Relaxed structures: monolayer MoSe2 on Hf(10-10)

The learned potential PET-MAD placed the sheet on the contact. DFT then relaxed the sheet and the contact's outer planes.

The sheet on a slab of the contact (Hf72Mo15Se30), relaxed in r2SCAN+rVV10:
117
Lattice="0 5.7221 0 -24.7775 -2.8611 0 0 0 29.0577" pbc="T T F"
Hf -17.895 -1.748 7.06
Hf -15.142 -0.159 7.06
Hf -4.13 0.477 7.06
Hf -23.401 0.795 7.06
Hf -12.389 1.431 7.06
Hf -1.377 2.066 7.06
Hf -20.648 2.384 7.06
Hf -9.636 3.02 7.06
Hf -6.883 4.609 7.06
Hf -23.401 -2.066 7.949
Hf -12.389 -1.431 7.949
Hf -20.648 -0.477 7.949
Hf -9.636 0.159 7.949
Hf -17.895 1.113 7.949
Hf -6.883 1.748 7.949
Hf -15.142 2.702 7.949
Hf -4.13 3.338 7.949
Hf -1.377 4.927 7.949
Hf -16.518 -0.954 9.736
Hf -5.506 -0.318 9.736
Hf -13.765 0.636 9.736
Hf -2.753 1.272 9.736
Hf -22.024 1.59 9.736
Hf -11.012 2.225 9.736
Hf 0 2.861 9.736
Hf -19.271 3.179 9.736
Hf -8.259 3.815 9.736
Hf -22.024 -1.272 10.684
Hf -11.012 -0.636 10.684
Hf 0 0 10.684
Hf -19.271 0.318 10.684
Hf -8.259 0.954 10.684
Hf -16.518 1.907 10.684
Hf -5.506 2.543 10.684
Hf -13.765 3.497 10.684
Hf -2.753 4.133 10.684
Hf -17.895 -1.748 12.501
Hf -15.142 -0.159 12.501
Hf -4.13 0.477 12.501
Hf -23.401 0.795 12.501
Hf -12.389 1.431 12.501
Hf -1.377 2.066 12.501
Hf -20.648 2.384 12.501
Hf -9.636 3.02 12.501
Hf -6.883 4.609 12.501
Hf -23.401 -2.066 13.441
Hf -12.389 -1.431 13.441
Hf -20.648 -0.477 13.441
Hf -9.636 0.159 13.441
Hf -17.895 1.113 13.441
Hf -6.883 1.748 13.441
Hf -15.142 2.702 13.441
Hf -4.13 3.338 13.441
Hf -1.377 4.927 13.441
Hf -13.82 0.566 15.197
Hf -22.099 1.552 15.245
Hf -11.031 2.225 15.226
Hf -0.041 2.797 15.226
Hf -8.245 3.893 15.236
Hf -16.631 -1 15.322
Hf -5.496 -0.305 15.312
Hf -2.807 1.285 15.253
Hf -19.332 3.062 15.276
Hf -21.972 -1.307 16.031
Hf -11.083 -0.645 16.091
Hf -16.432 1.871 16.054
Hf -2.665 4.171 16.081
Hf -8.304 1.085 16.227
Hf -5.541 2.583 16.176
Hf -0.028 5.658 16.152
Hf -19.337 0.168 16.298
Hf -13.811 3.4 16.303
Se -24.452 -0.73 17.89
Se -3.083 1.951 17.942
Se -22.651 2.065 17.918
Se -4.867 4.867 18.042
Se -19.316 2.232 18.099
Se -17.534 -0.788 18.182
Se -1.429 4.843 18.309
Se -21.04 -0.745 18.366
Se -8.107 -0.899 18.477
Se -6.572 1.896 18.465
Se -14.387 -0.778 18.598
Se -9.656 1.938 18.626
Se -16.033 2.078 18.615
Se -11.24 -0.849 18.728
Se -12.815 2.073 18.652
Mo -24.328 -2.646 19.671
Mo -22.92 0.234 19.797
Mo -3.176 0.178 19.832
Mo -1.328 2.771 19.791
Mo -4.63 2.939 19.831
Mo -19.273 0.263 19.866
Mo -21.085 2.92 19.858
Mo -17.856 3.107 20.045
Mo -6.329 -0.063 20.077
Mo -16.145 0.097 20.193
Mo -8.01 3.013 20.251
Mo -14.446 3.063 20.325
Mo -9.529 0.088 20.36
Mo -12.886 0.186 20.366
Mo -11.218 2.936 20.378
Se -1.3 4.877 21.308
Se -24.433 -0.863 21.443
Se -21.14 -0.745 21.395
Se -22.833 2.094 21.438
Se -2.975 2.01 21.488
Se -6.165 1.962 21.636
Se -19.526 2.07 21.593
Se -4.545 4.769 21.57
Se -17.923 -0.756 21.721
Se -16.27 2.088 21.793
Se -7.817 -0.864 21.936
Se -14.575 -0.771 21.981
Se -11.217 -0.832 22.009
Se -9.51 2.008 22.005
Se -12.891 2.069 22.05
